Relaxed surfaces of PbZrO4 (P2/c)

Miller indices refer to the conventional cell with roughly a = 5.0 Å, b = 5.9 Å, c = 5.4 Å, beta = 90.5°. A slab's termination, or an adsorbate's site, needn't be the most stable one. Unless it was free, the lattice is the bulk crystal's, which may come from another functional.

A (010) slab (16 O, 4 Pb and 4 Zr atoms), relaxed in r2SCAN:
24
Lattice="4.9993 0 0 -0.0143 5.3592 0 0 0 25.4925" pbc="T T F"
O 1.25 2.895 7.53
O 3.728 5.144 7.53
Pb 2.496 1.34 8.064
Zr -0.011 4.019 8.719
O 1.116 0.321 9.271
O 3.876 2.359 9.271
O 1.093 3.053 10.387
O 3.885 4.986 10.387
Zr -0.004 1.34 10.876
Pb 2.489 4.019 11.67
O 1.333 0.438 12.128
O 3.659 2.242 12.128
O 1.326 3.117 13.364
O 3.652 4.921 13.364
Pb 2.496 1.34 13.822
Zr -0.011 4.019 14.617
O 1.1 0.373 15.105
O 3.892 2.307 15.105
O 1.109 3 16.221
O 3.869 5.038 16.221
Zr -0.004 1.34 16.773
Pb 2.489 4.019 17.428
O 1.257 0.215 17.962
O 3.735 2.465 17.962

A (111) slab (32 O, 8 Pb and 8 Zr atoms), relaxed in r2SCAN:
48
Lattice="7.3387 0 0 3.4153 6.9243 0 0 0 26.737" pbc="T T F"
O 5.791 0.958 7.565
O 2.938 0.837 7.786
O 4.051 5.629 7.883
O 8.147 5.206 8.393
Zr 4.385 2.002 8.502
O 5.958 3.561 8.549
Pb 6.028 5.818 8.455
Zr 9.831 6.462 8.768
Pb 7.977 3.087 9.028
O 2.744 3.225 9.333
O 7.782 1.06 9.642
O 4.894 0.822 9.999
O 5.826 5.989 10.596
O 2.939 5.842 10.82
O 7.89 3.746 11.081
Zr 0.947 0.348 11.547
Pb 2.691 3.867 11.538
O 4.794 3.321 11.612
O 2.517 1.672 11.888
Pb 4.621 1.132 12.074
Zr 6.321 4.638 12.081
O 6.743 1.261 12.565
O 7.8 6.068 12.775
O 4.89 5.915 13.063
O 2.449 4.084 13.674
O 6.877 3.931 13.962
O 4.519 1.813 14.172
Pb 6.641 1.942 14.664
Zr 8.356 5.361 14.656
O 1.406 1.403 14.849
O 9.883 6.678 15.125
Zr 2.976 2.727 15.19
Pb 4.648 6.131 15.199
O 6.787 6.253 15.656
O 4.399 4.157 15.917
O 8.852 4.01 16.141
O 6.368 2.253 16.738
O 3.48 2.015 17.095
O 4.595 6.773 17.404
Pb 6.7 6.912 17.709
Zr 4.847 3.537 17.969
Zr 6.877 1.072 18.235
O 8.72 6.438 18.188
Pb 8.65 4.18 18.282
O 6.53 4.793 18.344
O 3.287 4.37 18.854
O 8.324 2.237 18.951
O 5.471 2.117 19.172

A (100) slab (48 O, 12 Pb and 12 Zr atoms), relaxed in r2SCAN:
72
Lattice="7.9585 0 0 0.7408 7.924 0 0 0 29.9977" pbc="T T F"
Pb 3.661 5.947 7.306
Pb 3.802 1.758 7.477
O 7.342 5.472 8.446
O 7.1 6.698 8.393
O 3.92 7.791 8.512
O 2.384 2.77 8.704
O 0.068 0.333 8.827
O 4.595 4.624 8.825
O 2.043 5.771 8.816
O 5.544 1.927 8.914
Zr 2.397 7.604 9.925
Zr 6.389 0.439 10.046
Zr 5.849 3.696 10.045
Zr 2.617 4.193 9.982
O 6.925 2.13 11.067
O 4.215 3.32 11.145
O 3.236 6.06 11.108
O 8.543 7.246 11.153
O 4.752 0.124 11.306
O 2.009 1.248 11.294
O 1.039 4.073 11.275
O 6.342 5.247 11.296
Pb 3.841 1.661 12.508
Pb 0.53 2.275 12.511
Pb 8.184 5.678 12.499
Pb 4.819 6.242 12.479
O 2.369 2.767 13.638
O 7.556 3.865 13.65
O 6.667 6.713 13.666
O 3.932 7.83 13.679
O 0.168 0.706 13.907
O 5.46 1.875 13.882
O 4.533 4.663 13.906
O 1.838 5.836 13.901
Zr 6.28 0.302 15.003
Zr 6.011 3.68 14.995
Zr 2.699 4.288 14.996
Zr 2.373 7.617 15.002
O 6.83 2.107 16.116
O 4.164 3.276 16.091
O 3.235 6.07 16.097
O 8.498 7.243 16.092
O 4.735 0.117 16.347
O 1.141 4.076 16.319
O 6.364 5.192 16.332
O 1.963 1.214 16.359
Pb 3.802 1.707 17.487
Pb 0.491 2.32 17.49
Pb 8.212 5.663 17.519
Pb 4.847 6.228 17.498
O 2.323 2.734 18.704
O 7.538 3.857 18.692
O 6.689 6.659 18.702
O 4.033 7.832 18.722
O 4.488 4.66 18.845
O 0.117 0.662 18.853
O 5.365 1.852 18.931
O 1.837 5.845 18.89
Zr 6.441 0.286 19.952
Zr 5.902 3.543 19.951
Zr 2.456 7.713 20.015
Zr 2.675 4.301 20.073
O 6.747 2.055 21.084
O 4.264 3.648 21.17
O 3.029 6.134 21.181
O 8.436 7.282 21.173
O 1.948 1.212 21.294
O 1.153 4.115 21.486
O 5.931 5.208 21.604
O 5.69 6.433 21.552
Pb 0.529 2.224 22.521
Pb 1.411 5.959 22.692

A (110) slab (24 O, 6 Pb and 6 Zr atoms), relaxed in r2SCAN:
36
Lattice="5.3592 0 0 0.0133 7.7207 0 0 0 25.2219" pbc="T T F"
O 0.242 7.388 7.521
O 2.357 3.399 7.66
O 4.942 4.303 8.237
O 3.031 0.557 8.267
Zr 3.882 2.415 8.339
Pb 4.067 6.275 8.271
O 2.242 5.791 9.16
O 0.375 2.032 9.276
Zr 1.324 3.916 9.31
Pb 1.279 0.109 9.409
O 3.061 2.894 10.102
O 4.944 6.741 10.196
O 2.277 0.199 11.338
O 0.448 4.087 11.26
Pb 4.055 3.08 12.011
Zr 4.019 6.952 12.016
O 4.97 1.161 12.132
O 3.128 5.106 12.139
O 2.244 2.615 13.083
O 0.402 6.56 13.09
Zr 1.354 0.769 13.206
Pb 1.318 4.641 13.211
O 3.096 7.521 13.884
O 4.925 3.634 13.961
O 0.429 0.98 15.026
O 2.312 4.827 15.12
Pb 4.093 7.612 15.813
Zr 4.049 3.805 15.912
O 4.997 5.689 15.946
O 3.13 1.93 16.062
Zr 1.491 5.305 16.883
Pb 1.306 1.446 16.951
O 0.431 3.418 16.985
O 2.341 7.164 16.955
O 3.015 4.322 17.562
O 5.13 0.333 17.701
